Relaxed structures from a DFT study of Ir(EtCp) adsorbed on Ir(111)

They can include metastable forms and reference structures, such as a clean host or a free molecule. Learned potentials proposed many of the starting structures, and made any amorphous part.

A slab (C7H9Ir97), relaxed in rev-vdW-DF2 with the first 64 atoms held:
113
Lattice="10.9144 0 0 -5.4572 9.4522 0 0 0 30" pbc="T T F"
Ir 1.364 0.788 6
Ir 4.093 0.788 6
Ir 6.822 0.788 6
Ir 9.55 0.788 6
Ir 0 3.151 6
Ir 2.729 3.151 6
Ir 5.457 3.151 6
Ir 8.186 3.151 6
Ir -1.364 5.514 6
Ir 1.364 5.514 6
Ir 4.093 5.514 6
Ir 6.822 5.514 6
Ir -2.729 7.877 6
Ir 0 7.877 6
Ir 2.729 7.877 6
Ir 5.457 7.877 6
Ir 0 0 8.228
Ir 2.729 0 8.228
Ir 5.457 0 8.228
Ir 8.186 0 8.228
Ir -1.364 2.363 8.228
Ir 1.364 2.363 8.228
Ir 4.093 2.363 8.228
Ir 6.822 2.363 8.228
Ir -2.729 4.726 8.228
Ir 0 4.726 8.228
Ir 2.729 4.726 8.228
Ir 5.457 4.726 8.228
Ir -4.093 7.089 8.228
Ir -1.364 7.089 8.228
Ir 1.364 7.089 8.228
Ir 4.093 7.089 8.228
Ir 0 1.575 10.456
Ir 2.729 1.575 10.456
Ir 5.457 1.575 10.456
Ir 8.186 1.575 10.456
Ir -1.364 3.938 10.456
Ir 1.364 3.938 10.456
Ir 4.093 3.938 10.456
Ir 6.822 3.938 10.456
Ir -2.729 6.301 10.456
Ir 0 6.301 10.456
Ir 2.729 6.301 10.456
Ir 5.457 6.301 10.456
Ir -4.093 8.665 10.456
Ir -1.364 8.665 10.456
Ir 1.364 8.665 10.456
Ir 4.093 8.665 10.456
Ir 1.364 0.788 12.684
Ir 4.093 0.788 12.684
Ir 6.822 0.788 12.684
Ir 9.55 0.788 12.684
Ir 0 3.151 12.684
Ir 2.729 3.151 12.684
Ir 5.457 3.151 12.684
Ir 8.186 3.151 12.684
Ir -1.364 5.514 12.684
Ir 1.364 5.514 12.684
Ir 4.093 5.514 12.684
Ir 6.822 5.514 12.684
Ir -2.729 7.877 12.684
Ir 0 7.877 12.684
Ir 2.729 7.877 12.684
Ir 5.457 7.877 12.684
Ir 6.82 2.346 14.917
Ir 1.37 2.36 14.901
Ir 4.102 2.35 14.91
Ir 9.549 2.358 14.896
Ir -2.727 4.725 14.9
Ir 0.004 4.73 14.895
Ir 2.733 4.725 14.904
Ir 5.462 4.723 14.897
Ir -4.088 7.087 14.897
Ir -1.35 7.1 14.917
Ir 1.365 7.098 14.909
Ir 4.1 7.085 14.898
Ir -5.454 9.449 14.904
Ir 2.721 9.448 14.91
Ir -2.713 9.451 14.909
Ir 0.003 9.45 14.904
Ir 0.009 1.573 17.088
Ir 2.707 1.588 17.082
Ir 8.225 1.582 17.083
Ir 5.463 1.655 17.135
Ir -1.352 3.931 17.084
Ir 1.371 3.932 17.088
Ir 4.106 3.941 17.084
Ir 6.836 3.939 17.087
Ir -2.722 6.29 17.085
Ir 0.017 6.263 17.079
Ir 2.747 6.286 17.087
Ir 5.473 6.293 17.088
Ir -1.426 8.62 17.14
Ir 1.459 8.608 17.136
Ir -4.088 8.653 17.084
Ir 4.116 8.657 17.087
Ir 0.019 9.439 19.053
H -2.345 6.749 19.873
H 0.13 6.229 20.211
H 7.258 1.505 20.837
H -2.071 5.281 20.828
C -1.944 6.372 20.829
H 2.065 8.259 20.796
C 6.449 0.782 20.895
C 5.045 1.083 20.932
H 4.604 2.076 20.916
C -0.182 8.207 20.932
C 1.128 8.806 20.866
C -0.471 6.737 20.986
H -2.212 9.186 20.957
C -1.13 9.292 20.953
H -2.556 6.787 21.645
H -0.093 6.358 21.954

A slab (C7H9Ir97), relaxed in rev-vdW-DF2 with the first 64 atoms held:
113
Lattice="10.9144 0 0 -5.4572 9.4522 0 0 0 30" pbc="T T F"
Ir 1.364 0.788 6
Ir 4.093 0.788 6
Ir 6.822 0.788 6
Ir 9.55 0.788 6
Ir 0 3.151 6
Ir 2.729 3.151 6
Ir 5.457 3.151 6
Ir 8.186 3.151 6
Ir -1.364 5.514 6
Ir 1.364 5.514 6
Ir 4.093 5.514 6
Ir 6.822 5.514 6
Ir -2.729 7.877 6
Ir 0 7.877 6
Ir 2.729 7.877 6
Ir 5.457 7.877 6
Ir 0 0 8.228
Ir 2.729 0 8.228
Ir 5.457 0 8.228
Ir 8.186 0 8.228
Ir -1.364 2.363 8.228
Ir 1.364 2.363 8.228
Ir 4.093 2.363 8.228
Ir 6.822 2.363 8.228
Ir -2.729 4.726 8.228
Ir 0 4.726 8.228
Ir 2.729 4.726 8.228
Ir 5.457 4.726 8.228
Ir -4.093 7.089 8.228
Ir -1.364 7.089 8.228
Ir 1.364 7.089 8.228
Ir 4.093 7.089 8.228
Ir 0 1.575 10.456
Ir 2.729 1.575 10.456
Ir 5.457 1.575 10.456
Ir 8.186 1.575 10.456
Ir -1.364 3.938 10.456
Ir 1.364 3.938 10.456
Ir 4.093 3.938 10.456
Ir 6.822 3.938 10.456
Ir -2.729 6.301 10.456
Ir 0 6.301 10.456
Ir 2.729 6.301 10.456
Ir 5.457 6.301 10.456
Ir -4.093 8.665 10.456
Ir -1.364 8.665 10.456
Ir 1.364 8.665 10.456
Ir 4.093 8.665 10.456
Ir 1.364 0.788 12.684
Ir 4.093 0.788 12.684
Ir 6.822 0.788 12.684
Ir 9.55 0.788 12.684
Ir 0 3.151 12.684
Ir 2.729 3.151 12.684
Ir 5.457 3.151 12.684
Ir 8.186 3.151 12.684
Ir -1.364 5.514 12.684
Ir 1.364 5.514 12.684
Ir 4.093 5.514 12.684
Ir 6.822 5.514 12.684
Ir -2.729 7.877 12.684
Ir 0 7.877 12.684
Ir 2.729 7.877 12.684
Ir 5.457 7.877 12.684
Ir 5.471 0.011 14.917
Ir 8.186 0.008 14.908
Ir 1.367 2.36 14.904
Ir 4.108 2.362 14.909
Ir 6.825 2.362 14.904
Ir 9.542 2.359 14.911
Ir -0.002 4.72 14.898
Ir 2.734 4.723 14.899
Ir 5.465 4.713 14.908
Ir 8.183 4.708 14.919
Ir -4.088 7.086 14.897
Ir -1.362 7.088 14.9
Ir 1.368 7.093 14.896
Ir 4.097 7.088 14.904
Ir -5.45 9.448 14.898
Ir -2.724 9.45 14.896
Ir 5.396 1.532 17.132
Ir 8.288 1.516 17.136
Ir 0.025 1.568 17.087
Ir 2.735 1.564 17.084
Ir -1.325 3.945 17.084
Ir 1.375 3.936 17.088
Ir 4.072 3.951 17.081
Ir 6.827 4.018 17.139
Ir -2.714 6.302 17.088
Ir 0.012 6.295 17.085
Ir 2.736 6.295 17.088
Ir 5.47 6.303 17.084
Ir 1.379 8.627 17.08
Ir 4.112 8.647 17.087
Ir -4.077 8.655 17.088
Ir -1.357 8.652 17.086
Ir 6.864 2.34 19.048
H 0.805 8.56 20.298
H -0.777 9.337 20.262
H 4.538 2.598 20.834
C 0.161 9.274 20.838
H 8.472 0.668 20.851
C 6.276 1.164 20.856
C 7.692 1.426 20.894
C 5.614 2.445 20.889
C 6.61 3.476 20.94
H 6.423 4.547 20.938
C 7.9 2.845 20.959
H 8.861 3.352 20.964
H -0.604 7.772 22.213
C -0.123 8.76 22.257
H 0.805 8.662 22.838
H -0.793 9.443 22.8

A slab (C7H9Ir97), relaxed in rev-vdW-DF2 with the first 64 atoms held:
113
Lattice="10.9144 0 0 -5.4572 9.4522 0 0 0 30" pbc="T T F"
Ir 1.364 0.788 6
Ir 4.093 0.788 6
Ir 6.822 0.788 6
Ir 9.55 0.788 6
Ir 0 3.151 6
Ir 2.729 3.151 6
Ir 5.457 3.151 6
Ir 8.186 3.151 6
Ir -1.364 5.514 6
Ir 1.364 5.514 6
Ir 4.093 5.514 6
Ir 6.822 5.514 6
Ir -2.729 7.877 6
Ir 0 7.877 6
Ir 2.729 7.877 6
Ir 5.457 7.877 6
Ir 0 0 8.228
Ir 2.729 0 8.228
Ir 5.457 0 8.228
Ir 8.186 0 8.228
Ir -1.364 2.363 8.228
Ir 1.364 2.363 8.228
Ir 4.093 2.363 8.228
Ir 6.822 2.363 8.228
Ir -2.729 4.726 8.228
Ir 0 4.726 8.228
Ir 2.729 4.726 8.228
Ir 5.457 4.726 8.228
Ir -4.093 7.089 8.228
Ir -1.364 7.089 8.228
Ir 1.364 7.089 8.228
Ir 4.093 7.089 8.228
Ir 0 1.575 10.456
Ir 2.729 1.575 10.456
Ir 5.457 1.575 10.456
Ir 8.186 1.575 10.456
Ir -1.364 3.938 10.456
Ir 1.364 3.938 10.456
Ir 4.093 3.938 10.456
Ir 6.822 3.938 10.456
Ir -2.729 6.301 10.456
Ir 0 6.301 10.456
Ir 2.729 6.301 10.456
Ir 5.457 6.301 10.456
Ir -4.093 8.665 10.456
Ir -1.364 8.665 10.456
Ir 1.364 8.665 10.456
Ir 4.093 8.665 10.456
Ir 1.364 0.788 12.684
Ir 4.093 0.788 12.684
Ir 6.822 0.788 12.684
Ir 9.55 0.788 12.684
Ir 0 3.151 12.684
Ir 2.729 3.151 12.684
Ir 5.457 3.151 12.684
Ir 8.186 3.151 12.684
Ir -1.364 5.514 12.684
Ir 1.364 5.514 12.684
Ir 4.093 5.514 12.684
Ir 6.822 5.514 12.684
Ir -2.729 7.877 12.684
Ir 0 7.877 12.684
Ir 2.729 7.877 12.684
Ir 5.457 7.877 12.684
Ir -1.36 2.362 14.904
Ir 1.369 2.36 14.897
Ir 4.095 2.362 14.9
Ir 6.825 2.367 14.895
Ir -2.729 4.734 14.908
Ir 0.007 4.722 14.898
Ir 2.733 4.724 14.897
Ir 5.471 4.737 14.918
Ir -4.089 7.088 14.904
Ir -1.372 7.085 14.911
Ir 1.367 7.086 14.904
Ir 4.108 7.088 14.909
Ir -5.449 9.44 14.908
Ir -2.731 9.435 14.919
Ir -0.002 9.446 14.898
Ir 2.734 9.449 14.899
Ir 0.012 1.577 17.084
Ir 2.744 1.577 17.088
Ir 5.47 1.569 17.085
Ir 8.193 1.569 17.088
Ir -1.346 3.921 17.087
Ir 1.381 3.929 17.088
Ir 4.1 3.926 17.087
Ir 6.836 3.901 17.08
Ir -2.627 6.243 17.137
Ir 0.025 6.294 17.087
Ir 2.734 6.29 17.084
Ir 5.396 6.259 17.133
Ir -4.087 8.745 17.138
Ir -1.326 8.671 17.084
Ir 1.375 8.662 17.088
Ir 4.072 8.677 17.081
Ir -4.052 7.069 19.049
H 6.442 3.813 20.325
H 4.821 4.502 20.261
C 5.753 4.495 20.849
H 4.519 7.204 20.823
H -2.357 5.504 20.865
C 6.336 5.872 20.862
C -3.18 6.215 20.901
C 5.601 7.114 20.884
C -4.379 8.2 20.935
H -4.626 9.258 20.925
C -3.055 7.644 20.96
H -2.124 8.207 20.966
H 5.048 2.97 22.23
C 5.478 3.981 22.269
H 4.768 4.634 22.797
H 6.403 3.936 22.863
